Relaxed surfaces of Sc4TeSe2 (Cmcm)

Miller indices refer to the conventional cell with roughly a = 3.8 Å, b = 12.7 Å, c = 12.9 Å. A slab's termination, or an adsorbate's site, needn't be the most stable one. Unless it was free, the lattice is the bulk crystal's, which may come from another functional.

A (130) slab (24 Sc, 12 Se and 6 Te atoms), relaxed in RPBE with the first 14 atoms held:
42
Lattice="8.6389 0 0 0 13.0642 0 0 0 22.2944" pbc="T T F"
Te 5.995 9.798 10.315
Sc 0.32 9.798 10.391
Sc 3.461 8.155 10.627
Sc 3.461 11.442 10.627
Se 0.88 7.293 10.897
Se 0.88 12.303 10.897
Sc 6.916 0 11.147
Sc 6.916 6.532 11.147
Se 4.312 0.761 11.397
Se 4.312 5.771 11.397
Sc 1.731 1.623 11.667
Sc 1.731 4.91 11.667
Sc 4.872 3.266 11.903
Te 7.836 3.266 11.979
Te 8.471 9.798 7.364
Se 3.335 7.203 7.766
Sc 2.774 9.798 7.847
Se 3.335 12.394 7.766
Sc 5.87 8.181 7.987
Sc 5.87 11.415 7.987
Se 6.911 0.806 8.257
Se 6.911 5.726 8.257
Sc 0.699 6.934 8.369
Sc 0.699 12.662 8.369
Sc 4.368 1.581 8.917
Te 1.817 3.266 8.944
Sc 4.368 4.951 8.917
Sc 7.363 3.266 9.17
Sc 6.468 9.798 13.125
Sc 0.824 8.113 13.377
Te 3.375 9.798 13.35
Sc 0.824 11.483 13.377
Sc 4.493 0.402 13.925
Sc 4.493 6.13 13.925
Se 6.92 7.338 14.037
Se 6.92 12.258 14.037
Sc 7.961 1.649 14.307
Sc 7.961 4.883 14.307
Sc 2.418 3.266 14.447
Se 1.857 0.67 14.528
Se 1.857 5.862 14.528
Te 5.36 3.266 14.93

A (130) slab (24 Sc, 12 Se and 6 Te atoms), relaxed in RPBE with the first 24 atoms held:
42
Lattice="8.6389 0 0 0 13.0642 0 0 0 22.2944" pbc="T T F"
Te 8.471 9.798 6.114
Se 3.335 7.203 6.516
Se 3.335 12.394 6.516
Sc 2.774 9.798 6.597
Sc 5.87 8.181 6.737
Sc 5.87 11.415 6.737
Se 6.911 0.806 7.007
Se 6.911 5.726 7.007
Sc 0.699 6.934 7.119
Sc 0.699 12.662 7.119
Sc 4.368 1.581 7.667
Te 1.817 3.266 7.694
Sc 4.368 4.951 7.667
Sc 7.363 3.266 7.92
Sc 0.32 9.798 9.141
Te 5.995 9.798 9.065
Sc 3.461 8.155 9.377
Sc 3.461 11.442 9.377
Se 0.88 7.293 9.647
Se 0.88 12.303 9.647
Sc 6.916 0 9.897
Sc 6.916 6.532 9.897
Se 4.312 0.761 10.147
Se 4.312 5.771 10.147
Sc 1.762 1.626 10.5
Sc 1.762 4.906 10.5
Te 7.857 3.266 10.641
Sc 4.874 3.266 10.782
Sc 6.479 9.798 11.875
Sc 0.835 8.108 12.13
Te 3.381 9.798 12.099
Sc 0.835 11.488 12.13
Sc 4.496 0.402 12.684
Sc 4.496 6.13 12.684
Se 6.927 7.335 12.783
Se 6.927 12.262 12.783
Sc 7.978 1.659 13.006
Sc 7.978 4.873 13.006
Sc 2.464 3.266 13.24
Se 1.865 0.668 13.319
Se 1.865 5.864 13.319
Te 5.419 3.266 13.745

A (130) slab with N added as an adsorbate (1 N, 24 Sc, 12 Se and 6 Te atoms), relaxed in RPBE with the first 24 atoms held:
43
Lattice="8.6389 0 0 0 13.0642 0 0 0 22.2944" pbc="T T F"
Te 8.471 9.798 6.114
Se 3.335 7.203 6.516
Se 3.335 12.394 6.516
Sc 2.774 9.798 6.597
Sc 5.87 8.181 6.737
Sc 5.87 11.415 6.737
Se 6.911 0.806 7.007
Se 6.911 5.726 7.007
Sc 0.699 6.934 7.119
Sc 0.699 12.662 7.119
Sc 4.368 1.581 7.667
Te 1.817 3.266 7.694
Sc 4.368 4.951 7.667
Sc 7.363 3.266 7.92
Sc 0.32 9.798 9.141
Te 5.995 9.798 9.065
Sc 3.461 8.155 9.377
Sc 3.461 11.442 9.377
Se 0.88 7.293 9.647
Se 0.88 12.303 9.647
Sc 6.916 0 9.897
Sc 6.916 6.532 9.897
Se 4.312 0.761 10.147
Se 4.312 5.771 10.147
Sc 1.778 1.64 10.526
Sc 1.8 4.883 10.509
Te 7.865 3.293 10.638
Sc 4.895 3.258 10.825
N 8.607 9.822 11.551
Sc 6.627 9.839 11.855
Sc 0.858 8.114 12.065
Te 3.433 9.929 12.119
Sc 0.82 11.559 12.085
Sc 4.251 12.858 12.508
Sc 4.547 6.065 12.71
Se 6.91 7.341 12.823
Se 6.872 12.327 12.88
Sc 7.999 1.719 13.008
Sc 8.02 4.891 13.019
Sc 2.562 3.264 13.247
Se 1.854 0.695 13.406
Se 1.915 5.864 13.372
Te 5.503 3.471 13.806

A (130) slab with N added as an adsorbate (1 N, 24 Sc, 12 Se and 6 Te atoms), relaxed in RPBE with the first 24 atoms held:
43
Lattice="8.6389 0 0 0 13.0642 0 0 0 22.2944" pbc="T T F"
Te 8.471 9.798 6.114
Se 3.335 7.203 6.516
Se 3.335 12.394 6.516
Sc 2.774 9.798 6.597
Sc 5.87 8.181 6.737
Sc 5.87 11.415 6.737
Se 6.911 0.806 7.007
Se 6.911 5.726 7.007
Sc 0.699 6.934 7.119
Sc 0.699 12.662 7.119
Sc 4.368 1.581 7.667
Te 1.817 3.266 7.694
Sc 4.368 4.951 7.667
Sc 7.363 3.266 7.92
Sc 0.32 9.798 9.141
Te 5.995 9.798 9.065
Sc 3.461 8.155 9.377
Sc 3.461 11.442 9.377
Se 0.88 7.293 9.647
Se 0.88 12.303 9.647
Sc 6.916 0 9.897
Sc 6.916 6.532 9.897
Se 4.312 0.761 10.147
Se 4.312 5.771 10.147
Sc 1.787 1.603 10.477
Sc 1.772 4.911 10.457
Te 7.904 3.249 10.701
Sc 4.942 3.251 10.785
Sc 6.478 9.751 11.861
Sc 0.858 8.142 12.1
Te 3.411 9.773 12.103
Sc 0.823 11.419 12.076
Sc 4.306 6.982 12.429
Sc 4.496 0.175 12.619
Se 6.95 7.321 12.842
Se 6.958 12.203 12.789
Sc 8.008 1.671 13.189
Sc 8.1 4.833 13.157
Se 1.975 5.937 13.215
Se 1.913 0.516 13.255
Sc 2.217 3.208 13.414
Te 5.248 2.894 13.778
N 0.291 3.245 13.976

A (130) slab (24 Sc, 12 Se and 6 Te atoms), relaxed in RPBE with the first 24 atoms held:
42
Lattice="8.6389 0 0 0 13.0642 0 0 0 22.2944" pbc="T T F"
Te 8.471 9.798 6.114
Se 3.335 7.203 6.516
Se 3.335 12.394 6.516
Sc 2.774 9.798 6.597
Sc 5.87 8.181 6.737
Sc 5.87 11.415 6.737
Se 6.911 0.806 7.007
Se 6.911 5.726 7.007
Sc 0.699 6.934 7.119
Sc 0.699 12.662 7.119
Sc 4.368 1.581 7.667
Te 1.817 3.266 7.694
Sc 4.368 4.951 7.667
Sc 7.363 3.266 7.92
Sc 0.32 9.798 9.141
Te 5.995 9.798 9.065
Sc 3.461 8.155 9.377
Sc 3.461 11.442 9.377
Se 0.88 7.293 9.647
Se 0.88 12.303 9.647
Sc 6.916 0 9.897
Sc 6.916 6.532 9.897
Se 4.312 0.761 10.147
Se 4.312 5.771 10.147
Sc 1.745 1.633 10.494
Sc 1.788 4.916 10.504
Te 7.867 3.36 10.642
Sc 4.904 3.264 10.815
Sc 6.482 9.852 11.873
Sc 0.853 8.151 12.114
Te 3.386 9.93 12.125
Sc 0.803 11.524 12.139
Sc 4.247 12.777 12.498
Sc 4.534 6.183 12.682
Se 6.951 7.388 12.759
Se 6.892 12.305 12.813
Sc 7.965 1.708 12.984
Sc 7.998 4.941 13.024
Sc 2.516 3.288 13.247
Se 1.839 0.701 13.301
Se 1.896 5.896 13.311
Te 5.461 3.548 13.795

A (135) slab (48 Sc, 24 Se and 12 Te atoms), relaxed in r2SCAN+rVV10 with the first 34 atoms held:
84
Lattice="8.5058 0 0 -4.2036 19.0645 0 0 0 28.3748" pbc="T T F"
Se 0.001 2.908 11.862
Sc 0.02 13.488 12.049
Sc 2.542 3.673 12.306
Sc 2.562 10.71 12.423
Sc 2.581 17.747 12.54
Sc 5.104 7.932 12.797
Se -3.384 18.511 12.984
Se -0.001 11.03 13.143
Sc -0.565 4.941 13.334
Te 5.036 4.987 13.292
Sc 3.383 0.133 13.372
Sc 3.127 14.39 13.409
Te -2.474 14.344 13.452
Se 2.563 8.301 13.6
Se 5.946 0.82 13.76
Sc 5.964 11.399 13.947
Sc -0.02 1.584 14.204
Sc 0 8.621 14.321
Sc 0.02 15.658 14.438
Sc 2.542 5.843 14.694
Se 2.56 16.423 14.882
Se 5.943 8.942 15.041
Te 2.474 2.899 15.189
Sc 5.379 2.852 15.232
Sc 0.565 12.301 15.307
Te 3.47 12.255 15.349
Sc -3.383 17.109 15.269
Se 0.001 6.212 15.498
Se -0.82 17.796 15.657
Sc 3.402 9.311 15.845
Sc 1.721 18.56 16.101
Sc 5.944 6.533 16.218
Sc -2.542 13.569 16.335
Sc -0.02 3.755 16.592
Se -0.624 17.002 7.496
Te 0.999 1.79 7.844
Sc 6.675 1.538 8.387
Sc -3.015 17.614 8.356
Se 5.933 3.944 8.843
Sc 3.518 2.798 8.944
Se 4.948 15.059 9.097
Sc -0.941 15.037 9.236
Sc -0.026 4.093 9.604
Te 2.87 18.131 9.565
Sc -0.122 18.535 9.589
Se 2.457 5.095 9.741
Se -0.882 12.416 9.652
Sc 2.585 15.418 10.337
Sc 4.951 5.655 10.533
Sc 0.859 0.789 10.643
Sc 5.266 13.038 10.93
Sc -0.926 10.155 10.954
Se 2.538 12.965 11.105
Se 3.401 1.474 11.154
Te -0.985 7.167 11.226
Sc -2.909 16.404 11.439
Sc 5.865 2.558 11.48
Sc 1.888 6.922 11.539
Se 5.055 10.357 11.523
Te 0.054 16.473 11.632
Se 0.056 14.38 16.704
Te -0.118 0.764 16.986
Sc -1.687 10.357 17.083
Sc 2.721 14.86 17.096
Sc 2.951 0.807 17.198
Se 3.404 6.911 17.174
Sc 0.856 7.744 17.343
Se -3.284 15.8 17.48
Sc 3.442 4.232 17.635
Se 6.084 4.216 17.628
Sc -0.748 16.527 17.944
Te 1.091 10.531 17.971
Sc 3.647 11.825 18.197
Sc 5.816 1.685 18.435
Se -2.352 12.265 18.899
Sc 0.187 13.202 18.975
Sc 4.529 17.824 18.963
Se 3.339 2.219 19.423
Se 2.693 13.752 19.747
Sc 5.2 14.621 19.734
Sc 1.9 16.293 19.885
Sc -0.377 18.727 20.015
Te -0.789 15.662 20.745
Te 2.45 19.005 20.719

A (011) slab (24 Sc, 12 Se and 6 Te atoms), relaxed in r2SCAN+rVV10 with the first 17 atoms held:
42
Lattice="3.8112 0 0 0 17.9728 0 0 0 28.8205" pbc="T T F"
Sc 1.906 7.399 11.943
Sc 1.906 16.783 12.348
Te 0 1.11 12.385
Sc 0 10.279 12.571
Se 1.906 4.935 12.774
Se 0 7.99 13.747
Sc 1.906 2.646 13.95
Te 1.906 11.815 14.135
Sc 0 14.115 14.173
Sc 0 5.526 14.578
Se 1.906 15.908 14.796
Sc 1.906 8.67 15.507
Sc 0 17.656 15.507
Se 1.906 1.431 16.217
Sc 0 11.813 16.435
Sc 0 3.224 16.84
Te 1.906 5.524 16.878
Sc 0 3.305 7.678
Se 0 0.644 8.125
Sc 1.906 5.871 8.245
Se 1.906 3.582 9.483
Sc 0 16.433 9.513
Te 0 7.608 9.704
Sc 1.906 9.869 9.938
Sc 1.906 1.068 10.001
Se 0 11.68 10.079
Sc 0 4.866 10.834
Sc 1.906 12.992 11.479
Se 0 14.968 11.651
Sc 1.906 14.769 17.081
Se 0 9.254 17.242
Se 1.906 12.447 18.245
Te 0 16.448 18.481
Sc 1.906 0.699 18.646
Sc 0 6.945 18.565
Sc 1.906 9.897 18.998
Se 0 2.355 19.525
Sc 1.906 4.331 19.563
Sc 0 12.387 20.08
Se 0 5.68 21.03
Sc 1.906 7.531 21.119
Te 0 9.794 21.269

A (011) slab (40 Sc, 20 Se and 10 Te atoms), relaxed in r2SCAN+rVV10 with the first 17 atoms held:
70
Lattice="3.8112 0 0 0 17.9728 0 0 0 37.8055" pbc="T T F"
Sc 0 11.813 16.435
Sc 0 3.224 16.84
Te 1.906 5.524 16.878
Sc 1.906 14.693 17.064
Se 0 9.349 17.267
Se 1.906 12.404 18.239
Sc 0 7.06 18.442
Te 0 16.229 18.628
Sc 1.906 0.556 18.666
Sc 1.906 9.94 19.071
Se 0 2.35 19.289
Sc 1.906 4.097 19.999
Sc 0 13.084 19.999
Se 0 5.845 20.71
Sc 1.906 16.227 20.928
Sc 1.906 7.638 21.333
Te 0 9.938 21.37
Sc 0 3.571 7.727
Se 0 0.902 8.044
Sc 1.906 6.13 8.376
Sc 0 16.694 9.451
Se 1.906 3.793 9.551
Te 0 7.841 9.848
Sc 1.906 1.25 9.928
Sc 1.906 10.074 9.869
Se 0 11.895 9.85
Sc 0 5.104 10.906
Sc 1.906 13.107 11.417
Se 0 15.068 11.475
Sc 1.906 7.578 12.083
Te 0 1.047 12.262
Sc 1.906 16.769 12.325
Sc 0 10.626 12.385
Se 1.906 5.03 12.846
Se 0 8.346 13.817
Sc 1.906 2.656 13.908
Sc 0 14.267 14.01
Te 1.906 12.041 14.184
Sc 0 5.752 14.604
Se 1.906 15.994 14.841
Sc 0 17.912 14.987
Sc 1.906 8.259 15.735
Se 1.906 1.424 16.205
Sc 0 1.101 21.569
Se 1.906 13.707 21.765
Se 0 16.708 22.742
Te 1.906 2.846 22.995
Sc 1.906 11.434 23.068
Sc 0 5.117 23.238
Sc 0 14.203 23.567
Se 1.906 6.885 23.835
Sc 1.906 0.067 24.093
Sc 0 8.212 25.193
Sc 0 2.575 25.3
Se 1.906 10.116 25.299
Te 1.906 13.997 25.843
Se 0 17.923 26.005
Sc 1.906 5.633 26.144
Sc 0 11.788 26.16
Se 1.906 3.224 27.081
Sc 0 15.619 27.387
Sc 1.906 0.673 27.724
Sc 1.906 9.328 27.81
Te 0 6.969 27.939
Sc 1.906 13.054 28.641
Sc 0 3.538 28.811
Se 0 11.012 28.787
Se 0 14.587 29.941
Sc 1.906 16.465 29.886
Te 0 0.853 29.988

A (023) slab (48 Sc, 24 Se and 12 Te atoms), relaxed in r2SCAN+rVV10 with the first 30 atoms held:
84
Lattice="7.6225 0 0 1.9056 22.8331 0 0 0 25.5087" pbc="T T F"
Sc 1.906 1.613 10.986
Sc 5.717 1.613 10.986
Sc 3.811 4.877 11.278
Sc 7.622 4.877 11.278
Sc 1.906 7.824 11.328
Sc 5.717 7.824 11.328
Sc 1.906 11.9 12.144
Sc 5.717 11.9 12.144
Se 3.811 13.782 12.402
Se 7.622 13.782 12.402
Se 3.811 2.625 12.578
Se 7.622 2.625 12.578
Te 3.811 9.639 12.559
Te 7.622 9.639 12.559
Sc 1.906 15.635 12.754
Sc 5.717 15.635 12.754
Se 1.906 5.812 12.931
Se 5.717 5.812 12.931
Te 3.811 21.631 12.95
Te 7.622 21.631 12.95
Se 3.811 17.488 13.107
Se 7.622 17.488 13.107
Sc 1.906 19.369 13.365
Sc 5.717 19.369 13.365
Sc 3.811 0.612 14.181
Sc 7.622 0.612 14.181
Sc 1.906 3.56 14.231
Sc 5.717 3.56 14.231
Sc 3.811 6.824 14.522
Sc 7.622 6.824 14.522
Sc 3.811 2.425 7.925
Sc 7.623 2.389 7.933
Sc 3.782 22.637 7.907
Sc 7.651 22.637 7.908
Sc 1.906 18.703 8.119
Se 1.905 8.574 8.629
Se 5.717 8.569 8.627
Se 3.939 20.082 8.788
Se 7.495 20.082 8.788
Sc 3.81 6.75 8.874
Sc 7.624 6.75 8.875
Te 1.902 4.349 9.077
Te 5.72 4.347 9.078
Se 1.906 12.137 9.349
Se 5.717 12.136 9.337
Te 1.905 16.164 9.489
Se 7.622 0.426 9.623
Se 3.811 0.453 9.567
Te 5.717 16.126 9.642
Sc 3.814 10.207 9.719
Sc 7.62 10.207 9.719
Sc 3.82 13.92 9.868
Sc 7.614 13.92 9.868
Sc 3.806 18.119 10.608
Sc 7.628 18.119 10.608
Sc 1.906 20.851 10.563
Sc 5.717 20.955 10.64
Sc 5.717 10.315 14.869
Sc 1.905 10.419 14.946
Sc 3.806 13.151 14.901
Sc 7.628 13.151 14.901
Sc 3.82 17.35 15.641
Sc 7.614 17.349 15.641
Sc 3.814 21.062 15.79
Sc 7.62 21.063 15.79
Se 1.906 8.01 15.886
Se 5.717 7.984 15.942
Te 5.717 15.144 15.867
Te 1.906 15.106 16.02
Se 1.906 19.133 16.16
Se 5.717 19.134 16.171
Te 3.808 4.089 16.431
Te 7.626 4.088 16.431
Sc 1.904 1.687 16.634
Sc 5.718 1.687 16.635
Se 3.939 11.188 16.72
Se 7.495 11.188 16.721
Se 1.906 22.696 16.88
Se 5.717 22.701 16.881
Sc 1.906 12.567 17.39
Sc 1.905 6.048 17.576
Sc 5.718 6.012 17.584
Sc 3.782 8.633 17.601
Sc 7.651 8.633 17.601

A (023) slab (24 Sc, 12 Se and 6 Te atoms), relaxed in r2SCAN+rVV10 with the first 16 atoms held:
42
Lattice="3.8112 0 0 1.9056 22.8331 0 0 0 25.217" pbc="T T F"
Sc 1.906 21.181 10.695
Sc 1.906 1.613 10.986
Sc 3.811 4.877 11.278
Sc 1.906 7.824 11.328
Sc 1.906 11.9 12.144
Se 3.811 13.782 12.402
Se 3.811 2.625 12.578
Te 3.811 9.639 12.559
Sc 1.906 15.635 12.754
Se 1.906 5.812 12.931
Te 3.811 21.631 12.95
Se 3.811 17.488 13.107
Sc 1.906 19.369 13.365
Sc 3.811 0.612 14.181
Sc 1.906 3.56 14.231
Sc 3.811 6.824 14.522
Sc 1.906 0.008 7.784
Sc 3.811 2.576 7.812
Sc 1.906 18.646 8.193
Se 1.906 8.602 8.637
Se 3.811 20.375 8.837
Sc 3.811 6.789 8.873
Te 1.906 4.423 9.067
Se 1.906 12.156 9.329
Se 3.811 0.62 9.483
Sc 3.811 10.237 9.721
Te 1.906 16.157 9.668
Sc 3.811 13.917 9.866
Sc 3.811 18.247 10.613
Sc 1.906 10.274 14.885
Sc 3.811 13.116 14.922
Sc 3.811 17.314 15.642
Te 1.906 15.114 15.838
Sc 3.811 21.052 15.794
Se 1.906 7.943 15.948
Se 1.906 19.115 16.157
Te 3.811 4.092 16.433
Sc 1.906 1.685 16.634
Se 3.811 11.117 16.595
Se 1.906 22.696 16.879
Sc 1.906 6.005 17.622
Sc 3.811 8.645 17.592

A (021) slab (16 Sc, 8 Se and 4 Te atoms), relaxed in r2SCAN+rVV10 with the first 11 atoms held:
28
Lattice="3.8112 0 0 1.9056 14.2837 0 0 0 26.83" pbc="T T F"
Sc 1.906 8.616 11.545
Se 1.906 11.216 11.531
Se 3.811 4.212 11.813
Sc 1.906 5.719 12.968
Te 1.906 0.441 13.103
Sc 3.811 11.307 13.415
Te 3.811 7.89 13.727
Sc 3.811 2.612 13.862
Se 1.906 4.119 15.017
Se 1.906 11.399 15.299
Sc 1.906 13.999 15.285
Te 1.906 11.925 7.567
Sc 1.906 9.028 7.896
Sc 3.811 14.085 8.456
Se 3.811 1.556 9.125
Se 3.811 8.612 9.654
Sc 3.811 11.223 9.69
Sc 3.811 6.082 10.01
Sc 1.906 2.397 10.914
Sc 1.906 13.847 11.067
Sc 3.811 5.892 15.876
Sc 1.906 8.722 15.929
Sc 1.906 2.143 16.642
Sc 3.811 11.366 17.104
Se 3.811 13.978 17.27
Se 1.906 6.482 17.737
Sc 3.811 8.178 18.417
Te 1.906 10.234 18.986

A (012) slab (32 Sc, 16 Se and 8 Te atoms), relaxed in r2SCAN+rVV10 with the first 16 atoms held:
56
Lattice="3.8112 0 0 0 28.2668 0 0 0 27.2022" pbc="T T F"
Se 1.906 7.115 12.149
Se 0 3.909 12.197
Te 1.906 0.159 13.045
Sc 0 14.525 13.163
Sc 1.906 11.594 13.482
Sc 0 18.671 13.462
Se 1.906 20.57 13.483
Sc 0 8.319 13.601
Sc 0 22.452 13.601
Sc 1.906 5.044 13.72
Se 1.906 24.335 13.719
Sc 0 26.234 13.74
Sc 0 2.113 14.039
Te 1.906 16.479 14.157
Se 0 12.728 15.005
Se 1.906 9.523 15.054
Se 1.906 9.359 7.385
Sc 0 3.28 7.616
Se 1.906 12.88 7.694
Sc 1.906 0.665 7.935
Sc 0 7.633 7.874
Sc 0 14.585 8.115
Te 1.906 5.411 8.433
Sc 0 11.051 8.395
Se 1.906 26.552 9.21
Se 0 1.521 9.553
Sc 1.906 8.93 10.168
Sc 1.906 3.199 10.38
Sc 1.906 12.975 10.492
Te 0 22.621 10.485
Sc 0 5.993 10.609
Se 0 14.933 10.621
Se 0 18.613 10.647
Sc 0 27.538 10.808
Sc 1.906 20.457 10.941
Sc 1.906 24.733 11.127
Sc 1.906 16.798 11.247
Te 0 10.84 11.378
Te 0 5.937 15.871
Sc 1.906 28.218 15.935
Sc 1.906 20.13 16.087
Sc 1.906 3.506 16.316
Sc 1.906 24.532 16.252
Sc 0 17.374 16.427
Sc 0 10.595 16.578
Se 0 26.358 16.553
Te 0 22.333 16.743
Se 0 1.729 16.803
Sc 1.906 13.364 16.814
Sc 1.906 7.914 17.045
Se 0 15.049 17.648
Se 1.906 18.198 18.217
Sc 0 20.05 18.55
Te 1.906 10.932 18.708
Sc 0 13.071 19.43
Sc 1.906 15.685 19.376

A (116) slab (48 Sc, 24 Se and 12 Te atoms), relaxed in r2SCAN+rVV10 with the first 32 atoms held:
84
Lattice="6.5801 0 0 0.0425 25.3658 0 0 0 26.0645" pbc="T T F"
Te 6.51 8.314 11.009
Sc 6.605 17.585 11.137
Sc 5.493 11.113 11.24
Te 5.589 20.384 11.368
Se 1.102 15.16 11.581
Sc 2.938 19.358 11.969
Sc 5.476 0.092 12.11
Se 1.105 1.612 12.088
Sc 3.286 3.186 12.142
Sc 2.208 12.775 12.11
Sc 1.129 22.364 12.078
Se 3.31 23.938 12.133
Sc 1.477 6.192 12.252
Se 3.313 10.39 12.64
Te 5.406 5.166 12.853
Sc 5.502 14.437 12.981
Sc 4.39 7.965 13.083
Te 4.485 17.236 13.212
Se 6.578 12.012 13.425
Sc 1.835 16.21 13.813
Sc 6.605 19.216 13.922
Se 0.044 23.83 13.932
Sc 2.182 0.039 13.986
Sc 1.104 9.627 13.954
Se 2.206 20.791 13.977
Sc 4.415 22.31 13.954
Sc 0.373 3.044 14.096
Se 2.209 7.242 14.483
Te 4.302 2.018 14.696
Sc 4.398 11.29 14.825
Sc 3.286 4.817 14.927
Te 3.382 14.088 15.056
Te 1.354 1.42 7.718
Se 3.309 21.387 7.73
Sc 2.444 23.9 7.677
Se 5.613 4.874 8.208
Se 3.158 7.945 8.182
Sc 5.244 0.234 8.389
Sc 3.568 3.219 8.514
Sc 5.381 9.335 8.531
Sc 3.831 12.028 8.702
Se 5.397 16.73 8.793
Sc 0.941 6.627 8.903
Sc 4.428 19.208 8.977
Te 0.869 11.702 9.09
Sc 1.253 20.723 9.404
Sc 6.348 14.401 9.487
Se 2.112 18.241 9.599
Te 0.209 23.555 9.608
Sc 0.167 3.071 9.912
Sc 4.412 6.396 10.105
Sc 4.051 22.481 10.086
Se 2.269 4.745 10.195
Sc 2.289 0.18 10.27
Sc 2.541 9.474 10.297
Se 4.477 1.717 10.36
Sc 3.498 16.218 10.664
Se 4.308 13.574 10.777
Se 5.583 8.828 15.288
Sc 6.393 6.185 15.401
Se 5.414 20.685 15.705
Sc 0.77 12.928 15.767
Sc 1.022 22.222 15.795
Se 1.042 17.657 15.87
Sc 5.479 16.006 15.96
Sc 5.882 25.287 15.979
Sc 3.144 19.331 16.152
Se 1.199 4.161 16.466
Te 3.145 24.213 16.456
Sc 3.543 8.001 16.577
Sc 2.058 1.679 16.66
Te 2.442 10.7 16.974
Sc 5.463 3.194 17.087
Sc 2.37 15.775 17.161
Se 4.494 5.672 17.272
Sc 6.06 10.374 17.362
Sc 4.51 13.067 17.534
Sc 6.323 19.183 17.551
Sc 4.647 22.168 17.676
Se 0.153 14.457 17.882
Se 4.279 17.528 17.857
Se 0.003 1.015 18.334
Te 1.957 20.982 18.347
Sc 0.91 23.868 18.388

A (001) slab (16 Sc, 8 Se and 4 Te atoms), relaxed in r2SCAN+rVV10 with the first 8 atoms held:
28
Lattice="3.8112 0 0 0 12.5962 0 0 0 27.7202" pbc="T T F"
Sc 1.906 2.865 12.247
Sc 0 9.163 12.247
Te 0 1.227 13.86
Sc 0 5.332 13.86
Te 1.906 7.525 13.86
Sc 1.906 11.63 13.86
Sc 1.906 2.865 15.474
Sc 0 9.163 15.474
Te 0 11.04 7.508
Sc 1.906 0.665 7.614
Sc 0 2.986 8.923
Sc 1.906 9.579 9.185
Se 0 7.794 9.78
Se 1.906 1.54 10.049
Sc 0 12.289 10.228
Se 0 4.499 11.227
Sc 1.906 6.456 11.169
Se 1.906 10.841 11.437
Se 0 4.543 16.283
Se 1.906 10.797 16.494
Sc 0 0.158 16.551
Sc 1.906 5.991 17.492
Se 0 7.838 17.671
Se 1.906 1.496 17.94
Sc 0 3.281 18.536
Sc 1.906 9.284 18.797
Sc 0 6.963 20.106
Te 1.906 4.742 20.212

A (012) slab (32 Sc, 16 Se and 8 Te atoms), relaxed in r2SCAN+rVV10 with the first 18 atoms held:
56
Lattice="3.8112 0 0 0 28.2668 0 0 0 27.0011" pbc="T T F"
Se 0 12.728 11.829
Se 1.906 9.523 11.878
Te 0 5.772 12.726
Sc 1.906 20.138 12.844
Sc 1.906 24.284 13.143
Sc 0 17.207 13.163
Se 0 26.183 13.164
Sc 1.906 13.932 13.282
Sc 1.906 28.065 13.282
Se 0 1.681 13.4
Sc 1.906 3.58 13.421
Sc 0 10.657 13.401
Sc 1.906 7.726 13.72
Te 0 22.092 13.838
Se 0 15.136 14.734
Se 1.906 18.341 14.686
Te 1.906 11.385 15.582
Sc 0 25.751 15.7
Sc 0 6.162 7.982
Se 0 3.845 8.942
Se 1.906 7.631 8.895
Sc 0 14.372 9.885
Se 1.906 20.543 10.086
Te 1.906 28.245 10.185
Sc 1.906 11.702 10.312
Sc 1.906 5.185 10.441
Se 1.906 24.202 10.351
Sc 0 18.759 10.562
Sc 0 26.066 10.625
Sc 0 2.118 10.828
Sc 0 7.969 10.783
Sc 0 22.317 10.947
Te 1.906 16.363 11.038
Se 1.906 3.731 15.985
Sc 0 1.87 16.114
Sc 1.906 23.05 16.101
Se 1.906 7.4 16.257
Sc 1.906 16.258 16.274
Te 1.906 27.917 16.324
Sc 0 9.302 16.51
Sc 0 19.043 16.514
Sc 0 5.515 16.597
Sc 0 13.309 16.738
Se 1.906 20.742 17.329
Se 0 23.943 17.858
Sc 1.906 25.785 18.23
Te 0 16.811 18.447
Sc 1.906 3.422 18.542
Sc 1.906 11.158 18.552
Sc 1.906 7.465 18.846
Sc 1.906 14.612 19.027
Sc 0 21.479 19.031
Se 0 9.3 19.264
Sc 1.906 18.93 19.257
Se 0 12.872 19.513
Te 0 5.347 19.588

A (133) slab (40 Sc, 20 Se and 10 Te atoms), relaxed in r2SCAN+rVV10 with the first 25 atoms held:
70
Lattice="8.5058 0 0 -0.821 15.3634 0 0 0 26.6276" pbc="T T F"
Sc 0.02 14.853 11.111
Se 2.563 6.11 11.189
Sc 5.104 6.961 11.43
Se 5.125 11.765 11.541
Sc 1.996 8.443 12.113
Te 7.598 8.478 12.061
Sc 3.948 0.7 12.207
Sc 2.562 12.253 12.16
Te 6.852 0.665 12.259
Se -0.001 12.742 12.779
Sc 0.841 2.182 12.89
Se 3.381 3.033 13.131
Sc 5.104 9.654 13.208
Sc 5.944 3.794 13.337
Se 0.001 4.555 13.543
Sc 5.964 13.298 13.466
Sc 2.542 5.406 13.785
Se 2.563 10.21 13.896
Te 5.036 6.923 14.415
Sc 7.94 6.888 14.468
Sc 0 10.698 14.515
Sc 0.565 14.508 14.562
Te 3.47 14.473 14.614
Se 5.943 11.187 15.134
Sc 6.785 0.627 15.245
Te 3.747 3.871 7.561
Se 5.832 0.306 7.846
Sc 0.826 3.692 7.773
Sc 0.052 0.32 7.974
Se 0.168 6.235 8.052
Sc 6.195 5.254 8.347
Sc 1.46 13.11 8.508
Sc 3.326 0.954 8.637
Sc 2.749 6.42 8.634
Se 5.13 7.646 8.588
Se 7.488 13.238 9.037
Sc 7.623 8.376 9.231
Sc 6.565 2.175 9.637
Te 1.67 10.277 9.62
Sc 4.544 9.797 9.957
Te 1.034 2.184 10.079
Sc 5.282 14.209 10.107
Se 2.598 14.294 10.425
Sc 3.484 3.763 10.523
Sc 0.151 5.039 10.73
Se 6.028 4.518 10.827
Sc 7.642 11.228 10.818
Se 0.84 1.5 15.427
Sc 2.552 8.206 15.591
Se 5.878 3.015 15.811
Sc 3.414 11.788 15.795
Sc 3.256 2.561 15.912
Sc -0.121 3.798 16.189
Se -0.014 8.621 16.401
Te 2.271 5.422 16.614
Sc 5.762 8.873 16.601
Sc 6.722 13.129 16.725
Sc 5.278 5.361 16.882
Sc 3.635 14.682 17.449
Sc 0.976 10.74 17.547
Se 3.406 9.786 17.616
Te 0.96 13.556 17.651
Sc 8.149 6.364 17.892
Sc 0.908 1.008 17.967
Se 6.909 0.011 18.059
Sc 5.976 2.511 18.346
Se 3.504 1.471 18.581
Se 5.833 7.176 18.689
Sc 2.832 3.877 18.873
Te -0.024 3.619 19.253
